Relaxed structures from a DFT study of one Nb atom on free-standing monolayer 1H-WSe2 with one W vacancy

They can include metastable forms and reference structures, such as a clean host or a free molecule. Learned potentials proposed many of the starting structures, and made any amorphous part.

A slab (NbSe54W26, net moment 1 μB), relaxed in r2SCAN+rVV10:
81
Lattice="14.8463 8.5715 0 -14.8463 8.5715 0 0 0 17" pbc="T T F"
Se -4.935 4.724 6.349
Se 4.934 4.726 6.348
Se -6.587 7.586 6.324
Se -3.289 7.601 6.327
Se -0.002 7.595 6.347
Se 3.287 7.602 6.326
Se 6.586 7.586 6.326
Se 4.958 10.45 6.326
Se -8.263 10.452 6.347
Se -4.959 10.451 6.327
Se -1.642 10.475 6.342
Se 1.637 10.475 6.341
Se 8.262 10.45 6.349
Se -6.609 13.309 6.348
Se 6.608 13.307 6.345
Se -1.646 4.732 6.386
Se 1.644 4.734 6.383
Se -9.877 7.59 6.374
Se 9.88 7.591 6.382
Se -11.579 10.435 6.422
Se 11.578 10.432 6.428
Se -3.328 13.3 6.372
Se 3.327 13.299 6.367
Se -0.003 13.391 6.424
Se 0 1.813 6.631
Se 1.638 16.194 6.64
Se -1.622 16.201 6.673
W -6.584 5.69 8.004
W -3.306 5.721 8.016
W -0.001 5.715 8.043
W 3.304 5.721 8.015
W 6.582 5.69 8.005
W -8.206 8.541 8.013
W -4.944 8.545 7.991
W 4.942 8.545 7.991
W 8.203 8.541 8.016
W -1.651 8.564 8.002
W 1.648 8.564 8.001
W -9.894 11.408 8.037
W -6.607 11.397 8.004
W -3.319 11.378 8.012
W -0.002 11.419 8.026
W 3.317 11.379 8.009
W 6.605 11.397 8.003
W 9.892 11.407 8.04
W -4.984 14.245 8.046
W 4.983 14.246 8.04
W -1.691 2.897 8.101
W 1.687 2.9 8.098
W -11.431 8.547 8.099
W 11.431 8.548 8.112
W -1.753 14.216 8.083
W 1.748 14.216 8.074
Se -4.952 4.757 9.684
Se -1.684 4.839 9.723
Se 1.682 4.838 9.723
Se 4.948 4.756 9.683
Se -9.767 7.57 9.726
Se -6.563 7.589 9.674
Se -3.301 7.625 9.672
Se -0.001 7.635 9.68
Se 3.299 7.625 9.671
Se 6.558 7.589 9.675
Se 9.762 7.57 9.732
Se -8.23 10.449 9.683
Se -4.968 10.429 9.67
Se 4.964 10.43 9.669
Se 8.226 10.449 9.684
Se -11.505 10.477 9.744
Se -1.653 10.452 9.679
Se 1.651 10.452 9.677
Se -3.388 13.217 9.725
Se 3.384 13.221 9.718
Se -6.64 13.289 9.685
Se 0.002 13.316 9.703
Se 6.636 13.29 9.682
Se 11.501 10.482 9.752
Se -0.001 2.238 9.944
Se -12.837 7.411 9.948
Se 12.828 7.407 9.965
Nb -0.002 17.093 10.676

A slab (NbSe54W26, net moment 3 μB), relaxed in r2SCAN+rVV10:
81
Lattice="14.8463 8.5715 0 -14.8463 8.5715 0 0 0 17" pbc="T T F"
Nb 14.795 8.591 6.325
Se -0.008 2.321 7.044
Se 12.824 7.403 7.044
Se 1.931 16.019 7.054
Se 3.314 1.938 7.252
Se 8.181 4.746 7.316
Se -4.978 4.772 7.321
Se 4.926 4.789 7.316
Se -1.715 4.89 7.278
Se 1.665 4.897 7.271
Se -9.823 7.606 7.276
Se -6.602 7.613 7.327
Se 6.54 7.623 7.33
Se 9.746 7.597 7.278
Se -3.34 7.653 7.33
Se -0.028 7.671 7.316
Se 3.283 7.662 7.325
Se -8.261 10.476 7.316
Se -5.003 10.455 7.325
Se -1.692 10.468 7.316
Se 1.635 10.473 7.316
Se 4.944 10.468 7.327
Se 8.216 10.482 7.321
Se 11.522 10.481 7.296
Se -3.417 13.238 7.271
Se -0.03 13.29 7.252
Se 3.339 13.261 7.276
Se 6.603 13.321 7.318
W -1.669 2.974 8.921
W 1.677 2.966 8.896
W 11.428 8.515 8.921
W -11.501 8.58 8.899
W -1.738 14.193 8.896
W 1.657 14.227 8.899
W 4.924 2.867 8.961
W -6.614 5.714 8.997
W 6.558 5.719 8.996
W 9.836 5.7 8.957
W -3.343 5.752 8.988
W -0.027 5.76 8.957
W 3.285 5.763 8.986
W -8.248 8.569 8.983
W -4.984 8.576 9.008
W -1.682 8.589 8.996
W 1.627 8.592 8.995
W 4.919 8.585 9.008
W 8.186 8.576 8.988
W -6.636 11.423 8.995
W -3.356 11.402 8.986
W -0.029 11.431 8.961
W 3.293 11.416 8.983
W 6.582 11.428 8.997
W 9.88 11.429 8.973
W 4.94 14.281 8.954
Se -0.013 1.88 10.343
Se 13.204 7.628 10.343
Se 1.562 16.232 10.368
Se 3.237 1.894 10.575
Se -1.674 4.799 10.63
Se 1.625 4.789 10.622
Se -9.934 7.625 10.614
Se 9.845 7.608 10.63
Se 11.587 10.444 10.575
Se -3.343 13.326 10.622
Se 3.267 13.347 10.614
Se -0.03 13.378 10.575
Se -4.965 4.75 10.657
Se 4.911 4.757 10.652
Se 8.212 4.761 10.653
Se -6.628 7.614 10.672
Se -3.326 7.636 10.672
Se -0.026 7.636 10.653
Se 3.268 7.642 10.674
Se 6.562 7.619 10.673
Se -8.295 10.478 10.65
Se -4.992 10.478 10.674
Se -1.673 10.497 10.652
Se 1.616 10.502 10.65
Se 4.93 10.491 10.673
Se 8.242 10.482 10.657
Se 6.567 13.342 10.651

A slab (NbSe54W26, net moment 3 μB), relaxed in r2SCAN+rVV10:
81
Lattice="14.8463 8.5715 0 -14.8463 8.5715 0 0 0 17" pbc="T T F"
Se -0.002 1.947 6.808
Se -4.948 4.764 6.832
Se -1.652 4.771 6.835
Se 1.651 4.77 6.836
Se 4.945 4.764 6.832
Se 8.244 4.759 6.835
Se -9.887 7.617 6.834
Se -6.593 7.615 6.831
Se -3.301 7.622 6.831
Se -0.001 7.627 6.832
Se 3.299 7.623 6.831
Se 6.591 7.615 6.832
Se 9.883 7.617 6.832
Se -11.546 10.475 6.834
Se -8.252 10.473 6.835
Se -4.954 10.475 6.834
Se -1.649 10.478 6.834
Se 1.648 10.477 6.833
Se 4.951 10.475 6.834
Se 8.251 10.474 6.836
Se 11.545 10.473 6.836
Se -3.316 13.321 6.825
Se -0.002 13.342 6.844
Se 3.314 13.321 6.825
Se 6.601 13.33 6.834
Se -1.683 16.169 6.819
Se 1.681 16.168 6.818
Nb -0.001 0.015 8.5
W -4.946 2.862 8.5
W -1.654 2.866 8.5
W 1.653 2.862 8.5
W 4.945 2.861 8.5
W -6.596 5.713 8.5
W -3.302 5.721 8.5
W -0.001 5.727 8.5
W 3.3 5.723 8.5
W 6.594 5.712 8.5
W 9.894 5.711 8.5
W -11.534 8.571 8.5
W -8.236 8.565 8.5
W -4.949 8.572 8.5
W -1.654 8.574 8.5
W 1.652 8.573 8.5
W 4.947 8.572 8.5
W 8.235 8.565 8.501
W 11.528 8.567 8.5
W -6.605 11.426 8.5
W -3.303 11.426 8.5
W 0 11.431 8.5
W 3.3 11.426 8.5
W 6.602 11.425 8.5
W -1.686 14.267 8.5
W 1.682 14.268 8.5
W 4.952 14.281 8.5
Se -0.002 1.947 10.192
Se 3.3 1.904 10.165
Se -8.245 4.759 10.166
Se -4.948 4.764 10.168
Se -1.652 4.771 10.165
Se 1.65 4.77 10.164
Se 4.945 4.764 10.168
Se 8.244 4.759 10.166
Se -9.887 7.618 10.166
Se -6.592 7.616 10.169
Se -3.301 7.622 10.168
Se -0.002 7.627 10.167
Se 3.299 7.623 10.169
Se 6.591 7.615 10.169
Se 9.883 7.617 10.168
Se -8.252 10.473 10.165
Se -4.954 10.475 10.166
Se -1.649 10.478 10.166
Se 1.648 10.477 10.167
Se 4.951 10.476 10.167
Se 8.251 10.474 10.165
Se 11.545 10.474 10.164
Se -3.316 13.321 10.175
Se -0.002 13.342 10.156
Se 3.314 13.322 10.175
Se -1.683 16.169 10.182
Se 1.681 16.168 10.182

A slab (NbSe54W26, net moment 3 μB), relaxed in r2SCAN+rVV10:
81
Lattice="14.8463 8.5715 0 -14.8463 8.5715 0 0 0 17" pbc="T T F"
Se -4.936 4.747 6.349
Se 4.934 4.749 6.348
Se -8.238 4.759 6.345
Se 8.238 4.76 6.347
Se -6.587 7.609 6.324
Se -3.289 7.624 6.327
Se -0.002 7.618 6.347
Se 3.286 7.625 6.326
Se 6.585 7.609 6.325
Se -8.263 10.475 6.346
Se -4.959 10.473 6.327
Se -1.641 10.497 6.342
Se 1.637 10.497 6.342
Se 4.957 10.473 6.327
Se 8.262 10.473 6.348
Se 3.267 1.885 6.422
Se -1.646 4.755 6.385
Se 1.644 4.757 6.383
Se -9.877 7.613 6.375
Se 9.879 7.613 6.381
Se 11.578 10.455 6.426
Se -3.328 13.322 6.372
Se 3.327 13.321 6.368
Se -0.003 13.414 6.425
Se 0 1.836 6.63
Se -13.21 7.646 6.644
Se 13.222 7.651 6.669
W 4.952 2.859 8.036
W -9.864 5.697 8.04
W -6.584 5.713 8.004
W -3.306 5.744 8.016
W -0.001 5.738 8.043
W 3.304 5.744 8.015
W 6.582 5.713 8.005
W 9.862 5.696 8.044
W -8.206 8.564 8.013
W -4.944 8.568 7.991
W -1.651 8.587 8.003
W 1.648 8.586 8.002
W 4.942 8.568 7.991
W 8.203 8.563 8.015
W -6.607 11.42 8.004
W -3.319 11.401 8.012
W -0.002 11.442 8.026
W 3.317 11.401 8.01
W 6.605 11.42 8.004
W 9.892 11.43 8.039
W -1.691 2.92 8.1
W 1.688 2.922 8.097
W -11.431 8.57 8.1
W 11.431 8.571 8.11
W -1.752 14.239 8.082
W 1.749 14.239 8.076
Se 3.342 1.929 9.744
Se -8.21 4.741 9.682
Se 8.206 4.74 9.684
Se -4.952 4.78 9.684
Se 4.949 4.779 9.683
Se -1.684 4.861 9.723
Se 1.682 4.861 9.722
Se -9.767 7.593 9.726
Se -6.562 7.612 9.673
Se -3.301 7.648 9.672
Se 3.299 7.648 9.672
Se 6.559 7.611 9.675
Se 9.762 7.593 9.731
Se -0.001 7.657 9.681
Se -8.23 10.471 9.682
Se -4.968 10.452 9.67
Se -1.653 10.475 9.679
Se 1.651 10.475 9.678
Se 4.964 10.452 9.669
Se 8.226 10.472 9.684
Se -3.388 13.24 9.724
Se 3.385 13.243 9.719
Se 0.001 13.339 9.704
Se -3.345 1.933 9.751
Se -0.001 2.26 9.943
Se -12.836 7.433 9.95
Se 12.828 7.43 9.963
Nb -0.002 17.116 10.676

A slab (NbSe54W26, net moment 1 μB), relaxed in r2SCAN+rVV10:
81
Lattice="14.8463 8.5715 0 -14.8463 8.5715 0 0 0 17" pbc="T T F"
Nb -0.002 17.116 6.325
Se 12.827 7.429 7.034
Se -0.001 2.261 7.056
Se -12.837 7.434 7.052
Se -3.346 1.933 7.248
Se 3.341 1.928 7.256
Se -8.21 4.741 7.318
Se 8.206 4.74 7.315
Se -4.952 4.78 7.316
Se 4.948 4.779 7.316
Se -1.684 4.862 7.277
Se 1.682 4.861 7.277
Se -9.767 7.593 7.274
Se -6.563 7.612 7.326
Se -3.301 7.648 7.327
Se 3.299 7.648 7.328
Se 6.558 7.611 7.325
Se 9.761 7.593 7.268
Se -0.001 7.658 7.32
Se -8.23 10.471 7.317
Se -4.968 10.451 7.33
Se -1.653 10.474 7.321
Se 1.651 10.475 7.322
Se 4.964 10.453 7.331
Se 8.226 10.472 7.316
Se -3.388 13.24 7.275
Se 3.384 13.243 7.282
Se 0.002 13.339 7.296
W -1.691 2.92 8.899
W 1.687 2.923 8.902
W -11.431 8.569 8.901
W 11.431 8.571 8.888
W -1.753 14.239 8.916
W 1.748 14.239 8.925
W 4.952 2.859 8.963
W -9.864 5.697 8.96
W -6.584 5.713 8.996
W -3.306 5.744 8.984
W -0.001 5.738 8.956
W 3.304 5.744 8.985
W 6.582 5.713 8.994
W 9.862 5.696 8.954
W -8.206 8.564 8.987
W -4.944 8.568 9.009
W -1.651 8.587 8.997
W 1.648 8.586 8.998
W 4.942 8.568 9.009
W 8.203 8.563 8.984
W -6.607 11.42 8.995
W -3.319 11.401 8.987
W -0.002 11.442 8.974
W 3.316 11.401 8.99
W 6.605 11.42 8.996
W 9.892 11.43 8.96
Se 13.225 7.652 10.326
Se 0 1.836 10.369
Se -13.208 7.645 10.359
Se 3.267 1.886 10.578
Se -1.646 4.755 10.614
Se 1.644 4.757 10.617
Se -9.877 7.613 10.626
Se 9.88 7.613 10.617
Se 11.578 10.454 10.572
Se -3.328 13.323 10.627
Se 3.327 13.321 10.633
Se -0.003 13.414 10.575
Se -4.935 4.747 10.65
Se 4.934 4.749 10.652
Se -8.238 4.759 10.655
Se 8.238 4.76 10.652
Se -6.587 7.609 10.675
Se -3.289 7.624 10.673
Se -0.002 7.617 10.653
Se 3.287 7.625 10.674
Se 6.586 7.609 10.674
Se -8.263 10.475 10.653
Se -4.959 10.473 10.672
Se -1.642 10.497 10.657
Se 1.637 10.497 10.658
Se 4.957 10.472 10.674
Se 8.262 10.473 10.651
